Relaxed surfaces of Ta3AlC2 (P63/mmc)

Miller indices refer to the conventional cell with roughly a = 3.1 Å, c = 19.1 Å. A slab's termination, or an adsorbate's site, needn't be the most stable one. Unless it was free, the lattice is the bulk crystal's, which may come from another functional.

A (0001) slab with Al beyond the crystal's formula (Al3C4Ta6), relaxed in r2SCAN:
13
Lattice="3.0879 0 0 -1.5439 2.6742 0 0 0 34.0886" pbc="T T F"
Al 0 0 7.447
Ta 0 1.783 9.668
C 1.544 0.891 10.931
Ta 0 0 12.245
C 0 1.783 13.553
Ta 1.544 0.891 14.816
Al 0 0 17.044
Ta 1.544 0.891 19.273
C 0 1.783 20.535
Ta 0 0 21.843
C 1.544 0.891 23.158
Ta 0 1.783 24.421
Al 0 0 26.642
